Relaxed structures: Pm-3m NiAl(110) on Pm-3m Ti3AlN(110)

2 cells of NiAl(110) on 1 of Ti3AlN(110), with [1-10] along [001]; the film is strained by +1.7% and +1.7% in the plane and −0.7% along its normal. The learned potential PET-MAD placed the film on the substrate, for up to three pairs of terminations. DFT then relaxed up to 6 Å on each side of the interface, with the rest of the substrate held and the rest of the film rigid, and the same atoms of each slab alone.

The interface (16 Al, 4 N, 12 Ni and 12 Ti atoms), relaxed in r2SCAN+rVV10:
44
Lattice="4.1096 0 0 0 5.8119 0 0 0 35.84" pbc="T T F"
Ti 4.104 2.908 6.777
Al 4.107 0.004 7.022
N 2.058 2.91 6.954
Ti 2.05 1.405 8.241
Ti 2.051 4.412 8.246
N 2.051 0.003 9.764
Al 4.108 2.907 9.762
Ti 4.104 5.809 9.835
Ti 2.057 1.45 11.227
Ti 2.055 4.36 11.222
Ti 0.002 2.901 12.638
Al 0.001 0.004 12.692
N 2.057 2.915 12.678
Ti 2.058 1.46 14.121
Ti 2.058 4.365 14.131
Ti 0.003 0.027 15.514
N 2.058 0.018 15.601
Al 0.003 2.923 15.629
Ti 2.058 1.486 16.985
Ti 2.058 4.356 16.965
Al 0.004 0.56 18.769
Al 0.004 3.493 18.831
Ni 2.058 2.21 19.218
Ni 2.058 5.081 19.215
Ni 0.004 2.127 20.989
Ni 0.004 5.039 20.986
Al 2.059 0.709 21.112
Al 2.059 3.616 21.133
Al 0.004 0.687 23.053
Ni 2.058 2.142 23.091
Al 0.004 3.594 23.054
Ni 2.058 5.051 23.092
Al 2.059 0.691 25.081
Ni 0.004 2.143 25.091
Al 2.059 3.596 25.081
Ni 0.004 5.049 25.091
Ni 2.06 2.143 27.039
Ni 2.06 5.049 27.039
Al 0.005 0.691 27.094
Al 0.005 3.597 27.094
Ni 0.005 2.144 28.994
Ni 0.005 5.05 28.994
Al 2.06 0.691 29.119
Al 2.06 3.597 29.119

The slab of Pm-3m Ti3AlN(110) alone (4 Al, 4 N and 12 Ti atoms), relaxed in r2SCAN+rVV10:
20
Lattice="4.1096 0 0 0 5.8119 0 0 0 24" pbc="T T F"
Ti 4.104 2.908 6.91
N 2.058 2.91 7.088
Al 4.107 0.004 7.156
Ti 2.05 1.405 8.375
Ti 2.051 4.412 8.379
N 2.051 0.003 9.897
Al 4.108 2.907 9.895
Ti 4.104 5.809 9.969
Ti 2.057 1.45 11.361
Ti 2.055 4.36 11.355
Al 0 0.002 12.816
Ti 0.001 2.906 12.805
N 2.056 2.908 12.809
Ti 2.056 1.457 14.257
Ti 2.056 4.359 14.256
Ti 0.001 0.001 15.599
N 2.055 0.002 15.71
Al 0.001 2.907 15.804
Ti 2.056 1.405 17.078
Ti 2.056 4.407 17.077

The strained slab of Pm-3m NiAl(110) alone (12 Al and 12 Ni atoms), relaxed in r2SCAN+rVV10:
24
Lattice="4.1096 0 0 0 5.8119 0 0 0 24" pbc="T T F"
Al 0.002 0.683 6.907
Al 0.002 3.589 6.907
Ni 2.057 2.136 7.089
Ni 2.056 5.042 7.089
Al 2.056 0.683 8.975
Ni 0.001 2.136 8.997
Al 2.056 3.589 8.975
Ni 0.002 5.042 8.997
Al 0.002 0.683 10.989
Ni 2.057 2.136 10.973
Al 0.002 3.589 10.989
Ni 2.056 5.042 10.973
Al 2.057 0.683 12.994
Ni 0.002 2.136 13.004
Al 2.057 3.589 12.994
Ni 0.002 5.042 13.004
Al 0.004 0.684 15.007
Ni 2.059 2.136 14.952
Al 0.004 3.59 15.007
Ni 2.059 5.042 14.952
Ni 0.004 2.136 16.907
Ni 0.004 5.043 16.907
Al 2.059 0.684 17.032
Al 2.059 3.59 17.032

The interface (16 Al, 4 N, 12 Ni and 12 Ti atoms), relaxed in r2SCAN+rVV10:
44
Lattice="4.1096 0 0 0 5.8119 0 0 0 35.84" pbc="T T F"
Ti 2.047 1.4 6.881
Ti 2.05 4.42 6.886
Al 4.103 2.908 8.194
N 2.045 0.006 8.312
Ti 4.1 0.001 8.296
Ti 2.053 1.459 9.73
Ti 2.051 4.357 9.727
Al 4.107 0 11.184
N 2.051 2.906 11.175
Ti 4.106 2.905 11.183
Ti 2.054 1.437 12.611
Ti 2.053 4.36 12.623
Ti 4.109 0 14.093
Al 4.109 2.906 14.072
N 2.054 5.811 14.074
Ti 2.055 1.43 15.518
Ti 2.055 4.401 15.535
N 2.055 2.908 16.895
Al 0.001 0.007 17.002
Ti 0.001 2.91 16.986
Al 2.056 0.003 18.884
Al 2.056 2.908 18.865
Ni 0.001 1.436 19.101
Ni 0.001 4.383 19.099
Ni 2.056 1.454 20.923
Ni 2.056 4.364 20.922
Al 0.001 0.003 21.047
Al 0.001 2.909 21.015
Al 2.056 0.003 22.985
Ni 0.001 1.458 23.003
Al 2.056 2.909 22.981
Ni 0.001 4.359 23.003
Al 0.001 0.003 24.998
Ni 2.056 1.455 25.008
Al 0.001 2.909 24.998
Ni 2.056 4.361 25.008
Al 2.057 0.003 27.011
Ni 0.003 1.455 26.956
Al 2.057 2.909 27.011
Ni 0.003 4.361 26.956
Ni 2.057 1.456 28.911
Ni 2.057 4.362 28.911
Al 0.003 0.004 29.036
Al 0.003 2.909 29.036

The slab of Pm-3m Ti3AlN(110) alone (4 Al, 4 N and 12 Ti atoms), relaxed in r2SCAN+rVV10:
20
Lattice="4.1096 0 0 0 5.8119 0 0 0 24" pbc="T T F"
Ti 2.047 1.4 6.911
Ti 2.05 4.42 6.916
Al 4.103 2.908 8.224
N 2.045 0.006 8.342
Ti 4.1 0.001 8.326
Ti 2.053 1.459 9.76
Ti 2.051 4.357 9.757
Al 4.107 0 11.214
N 2.051 2.906 11.205
Ti 4.106 2.905 11.213
Ti 2.054 1.446 12.648
Ti 2.053 4.361 12.651
Ti 4.108 5.81 14.049
N 2.053 5.811 14.126
Al 4.108 2.905 14.166
Ti 2.053 1.412 15.633
Ti 2.053 4.399 15.635
Al 4.109 0 16.868
N 2.058 2.906 16.971
Ti 4.108 2.905 17.132

The interface (16 Al, 4 N, 12 Ni and 12 Ti atoms), relaxed in r2SCAN+rVV10:
44
Lattice="4.1096 0 0 0 5.8119 0 0 0 35.84" pbc="T T F"
Ti 2.052 1.506 6.505
N 2.052 5.711 7.502
Ti 4.108 5.665 7.624
Al 4.108 2.715 7.719
Ti 2.052 4.175 8.85
Ti 2.054 1.29 9.151
Ti 4.104 2.845 10.53
N 2.05 2.897 10.47
Al 4.107 5.737 10.486
Ti 2.055 1.453 11.932
Ti 2.055 4.359 11.932
Ti 0 5.749 13.332
Al 4.109 2.821 13.405
N 2.055 5.776 13.405
Ti 2.055 4.167 14.736
Ti 2.056 1.226 15.019
Al 0.001 5.583 16.149
N 2.055 2.794 16.291
Ti 0.001 2.569 16.652
Ti 2.055 4.412 17.458
Al 0 0.744 19.07
Ni 2.055 2.203 19.338
Al 0 3.693 19.254
Ni 2.055 5.25 19.615
Ni 0 2.246 21.279
Al 2.055 3.66 21.333
Ni 0 5.193 21.301
Al 2.055 0.902 21.402
Al 0 0.828 23.334
Al 0 3.721 23.312
Ni 2.055 5.168 23.293
Ni 2.055 2.293 23.373
Al 2.055 0.826 25.335
Ni 0 2.278 25.346
Al 2.055 3.732 25.335
Ni 0 5.184 25.346
Al 0.001 0.826 27.349
Ni 2.056 2.278 27.294
Al 0.001 3.732 27.349
Ni 2.056 5.184 27.294
Ni 0.001 2.279 29.249
Ni 0.001 5.185 29.249
Al 2.056 0.826 29.374
Al 2.056 3.732 29.374

The slab of Pm-3m Ti3AlN(110) alone (4 Al, 4 N and 12 Ti atoms), relaxed in r2SCAN+rVV10:
20
Lattice="4.1096 0 0 0 5.8119 0 0 0 24" pbc="T T F"
Ti 2.052 1.506 6.575
N 2.052 5.711 7.572
Ti 4.108 5.665 7.694
Al 4.108 2.715 7.79
Ti 2.052 4.175 8.921
Ti 2.054 1.29 9.222
N 2.05 2.897 10.54
Ti 4.104 2.845 10.601
Al 4.107 5.737 10.556
Ti 2.055 1.453 12.002
Ti 2.055 4.359 12.002
Ti 0.001 5.741 13.417
Al 0 2.818 13.483
N 2.055 5.787 13.484
Ti 2.055 4.152 14.793
Ti 2.056 1.246 15.093
Al 0.001 5.566 16.249
Ti 0.001 2.725 16.294
N 2.055 2.742 16.476
Ti 2.056 4.341 17.466
